Relaxed structures: Pm-3m YPd3(111) on R-3m Sb2Te3(0001)

4 cells of YPd3(111) on 7 of Sb2Te3(0001), with [01-1] along [41-50]; the film is strained by −1.9% and −1.9% in the plane and +1.6% along its normal. The learned potential PET-MAD placed the film on the substrate, for up to three pairs of terminations. DFT then relaxed up to 6 Å on each side of the interface, with the rest of the substrate held and the rest of the film rigid, and the same atoms of each slab alone.

The interface (60 Pd, 42 Sb, 63 Te and 20 Y atoms), relaxed in r2SCAN+rVV10:
185
Lattice="-2.141 11.1251 0 -8.5641 -7.4168 0 0 0 53.76" pbc="T T F"
Te -6.418 -3.708 6.753
Te -8.559 0 6.753
Te -4.277 0 6.753
Te -10.7 3.709 6.753
Te -6.418 3.709 6.753
Te -2.136 3.709 6.753
Te -4.277 7.417 6.753
Sb -8.56 -2.469 8.445
Sb -4.278 -2.469 8.445
Sb -6.419 1.239 8.445
Sb -2.137 1.239 8.445
Sb -8.56 4.948 8.445
Sb -4.278 4.948 8.445
Sb -2.137 8.656 8.445
Te -8.562 -4.942 10.417
Te -6.421 -1.234 10.417
Te -2.139 -1.234 10.417
Te -8.562 2.474 10.417
Te -4.28 2.474 10.417
Te -6.421 6.183 10.417
Te -2.139 6.183 10.417
Sb -6.423 -3.708 12.384
Sb -8.564 0 12.384
Sb -4.282 0 12.384
Sb 0 0 12.384
Sb -6.423 3.708 12.384
Sb -2.141 3.708 12.384
Sb -4.282 7.417 12.384
Te -8.564 -2.472 14.086
Te -4.282 -2.472 14.086
Te -6.423 1.236 14.086
Te -2.141 1.236 14.086
Te -8.564 4.944 14.086
Te -4.282 4.944 14.086
Te -2.141 8.653 14.086
Te -8.564 -4.945 17.114
Te -6.423 -1.236 17.114
Te -2.141 -1.236 17.114
Te -8.564 2.472 17.114
Te -4.282 2.472 17.114
Te -6.423 6.181 17.114
Te -2.141 6.181 17.114
Sb -6.423 -3.708 18.816
Sb -8.564 0 18.816
Sb -4.282 0 18.816
Sb 0 0 18.816
Sb -6.423 3.708 18.816
Sb -2.141 3.708 18.816
Sb -4.282 7.417 18.816
Te -8.564 -2.472 20.79
Te -4.282 -2.472 20.79
Te -6.423 1.236 20.79
Te -2.141 1.236 20.79
Te -8.564 4.944 20.79
Te -4.282 4.944 20.79
Te -2.141 8.653 20.79
Sb -8.564 -4.945 22.763
Sb -6.423 -1.236 22.763
Sb -2.141 -1.236 22.763
Sb -8.564 2.472 22.763
Sb -4.282 2.472 22.763
Sb -6.423 6.181 22.763
Sb -2.141 6.181 22.763
Te -6.423 -3.708 24.465
Te -8.564 0 24.465
Te -4.282 0 24.465
Te 0 0 24.465
Te -6.423 3.708 24.465
Te -2.141 3.708 24.465
Te -4.282 7.417 24.465
Te -8.564 -2.472 27.493
Te -4.282 -2.472 27.493
Te -6.423 1.236 27.493
Te -2.141 1.236 27.493
Te -8.564 4.944 27.493
Te -4.282 4.944 27.493
Te -2.141 8.653 27.493
Sb -8.564 -4.945 29.194
Sb -6.423 -1.236 29.194
Sb -2.141 -1.236 29.194
Sb -8.564 2.472 29.194
Sb -4.282 2.472 29.194
Sb -6.423 6.181 29.194
Sb -2.141 6.181 29.194
Te -6.438 -3.639 31.183
Te -8.555 -0.051 31.193
Te -4.212 -0.018 31.19
Te -0.048 0.011 31.184
Te -6.378 3.743 31.191
Te -2.135 3.704 31.202
Te -4.335 7.373 31.201
Sb -6.394 1.246 32.965
Sb -8.578 4.972 32.952
Sb -2.147 8.63 32.957
Sb -4.285 -2.462 33.241
Sb -8.518 -2.605 33.281
Sb -2.282 1.281 33.304
Sb -4.188 5.047 33.285
Te -8.563 2.477 34.465
Te -2.088 -1.272 34.949
Te -6.427 -1.161 34.959
Te -6.483 6.149 34.955
Te -8.495 -5.276 35.146
Te -1.887 6.385 35.144
Te -4.611 2.598 35.167
Pd -6.938 -5.883 37.35
Pd -0.516 -0.355 37.318
Pd -7.971 -0.308 37.321
Pd -6.419 4.33 37.303
Pd -4.821 -4.057 37.424
Y -7.459 -3.085 37.358
Pd -2.615 -2.186 37.421
Pd -5.331 -1.21 37.419
Y -3.176 0.597 37.357
Pd -5.862 1.532 37.365
Y -4.275 6.17 37.359
Pd -2.114 8.019 37.353
Y -8.538 2.461 37.467
Pd -1.096 2.482 37.47
Pd -3.673 3.424 37.475
Pd -1.571 5.19 37.464
Pd -6.402 -4.33 39.737
Pd -2.117 -0.623 39.748
Pd -4.782 0.296 39.739
Pd -7.46 1.216 39.747
Pd -10.157 2.146 39.742
Pd -8 4.021 39.742
Pd -5.856 5.856 39.747
Pd -3.726 7.708 39.74
Y -8.527 -6.203 39.776
Pd -9.057 -3.402 39.77
Y -4.257 -2.485 39.81
Pd -6.938 -1.56 39.75
Y -9.607 -0.617 39.777
Pd -2.649 2.133 39.776
Y -5.341 3.075 39.776
Pd -3.203 4.944 39.772
Pd -8.004 -4.65 42.148
Pd -5.863 -2.796 42.148
Pd -8.54 -1.869 42.148
Pd -3.722 -0.942 42.148
Y -6.399 -0.015 42.148
Pd -9.075 0.912 42.148
Pd -1.581 0.912 42.148
Pd -4.258 1.84 42.148
Pd -6.934 2.767 42.148
Pd -9.61 3.694 42.148
Y -2.116 3.694 42.148
Pd -4.793 4.621 42.148
Y -7.469 5.548 42.148
Pd -2.652 6.475 42.148
Pd -5.328 7.402 42.148
Y -3.187 9.256 42.148
Pd -6.95 -5.888 44.542
Pd -4.793 -4.019 44.544
Y -7.472 -3.104 44.504
Pd -2.668 -2.18 44.542
Pd -5.323 -1.262 44.543
Pd -8.021 -0.325 44.542
Pd -0.511 -0.31 44.544
Y -3.19 0.604 44.504
Pd -5.864 1.544 44.544
Pd -1.04 2.446 44.543
Y -8.543 2.458 44.504
Pd -3.739 3.383 44.542
Pd -6.393 4.301 44.543
Pd -1.582 5.252 44.544
Y -4.261 6.167 44.504
Pd -2.111 8.009 44.543
Pd -6.405 -4.338 46.841
Pd -9.079 -3.412 46.839
Pd -6.941 -1.562 46.84
Pd -2.123 -0.63 46.841
Pd -4.797 0.296 46.839
Pd -7.475 1.224 46.841
Pd -2.659 2.147 46.84
Pd -10.149 2.151 46.839
Pd -8.012 4.001 46.84
Pd -3.193 4.933 46.841
Pd -5.867 5.859 46.839
Pd -3.73 7.709 46.84
Y -8.546 -6.189 47.025
Y -4.264 -2.48 47.025
Y -9.617 -0.626 47.025
Y -5.335 3.082 47.025

The strained slab of Pm-3m YPd3(111) alone (60 Pd and 20 Y atoms), relaxed in r2SCAN+rVV10:
80
Lattice="-2.141 11.1251 0 -8.5641 -7.4168 0 0 0 23.04" pbc="T T F"
Y -7.464 -3.097 6.694
Y -3.182 0.611 6.694
Y -8.535 2.465 6.694
Y -4.253 6.174 6.693
Pd -6.924 -5.88 6.816
Pd -4.794 -4.042 6.817
Pd -2.641 -2.171 6.817
Pd -5.329 -1.241 6.816
Pd -7.994 -0.318 6.817
Pd -0.512 -0.333 6.817
Pd -5.865 1.521 6.817
Pd -1.047 2.467 6.816
Pd -3.712 3.391 6.817
Pd -6.399 4.322 6.816
Pd -1.583 5.229 6.817
Pd -2.118 8.03 6.816
Pd -6.405 -4.329 9.133
Pd -9.059 -3.41 9.133
Pd -6.934 -1.567 9.134
Pd -2.123 -0.621 9.133
Pd -4.776 0.298 9.132
Pd -7.475 1.233 9.133
Pd -2.652 2.141 9.134
Pd -10.129 2.152 9.133
Pd -8.005 3.995 9.134
Pd -3.194 4.942 9.133
Pd -5.847 5.861 9.133
Pd -3.723 7.704 9.134
Y -8.537 -6.195 9.151
Y -4.255 -2.487 9.151
Y -9.608 -0.633 9.151
Y -5.326 3.075 9.151
Pd -8.002 -4.653 11.522
Pd -5.861 -2.798 11.522
Pd -8.537 -1.871 11.522
Pd -3.72 -0.944 11.522
Y -6.396 -0.017 11.522
Pd -9.073 0.91 11.522
Pd -1.579 0.91 11.522
Pd -4.255 1.837 11.522
Pd -6.932 2.764 11.522
Pd -9.608 3.691 11.522
Y -2.114 3.691 11.522
Pd -4.791 4.618 11.522
Y -7.467 5.545 11.522
Pd -2.65 6.473 11.522
Pd -5.326 7.4 11.522
Y -3.185 9.254 11.522
Pd -6.948 -5.891 13.917
Pd -4.791 -4.021 13.919
Y -7.47 -3.107 13.878
Pd -2.666 -2.182 13.917
Pd -5.321 -1.264 13.917
Pd -8.019 -0.328 13.917
Pd -0.509 -0.313 13.919
Y -3.188 0.602 13.878
Pd -5.862 1.542 13.919
Pd -1.038 2.444 13.917
Y -8.541 2.456 13.878
Pd -3.737 3.38 13.917
Pd -6.391 4.298 13.917
Pd -1.58 5.25 13.919
Y -4.259 6.164 13.878
Pd -2.109 8.007 13.917
Pd -6.403 -4.341 16.215
Pd -9.077 -3.414 16.214
Pd -6.939 -1.564 16.214
Pd -2.121 -0.632 16.215
Pd -4.795 0.294 16.214
Pd -7.473 1.222 16.215
Pd -10.147 2.148 16.214
Pd -2.657 2.144 16.214
Pd -8.01 3.998 16.214
Pd -3.191 4.93 16.215
Pd -5.865 5.857 16.214
Pd -3.728 7.707 16.214
Y -8.544 -6.191 16.4
Y -4.262 -2.483 16.4
Y -9.614 -0.629 16.4
Y -5.332 3.08 16.4
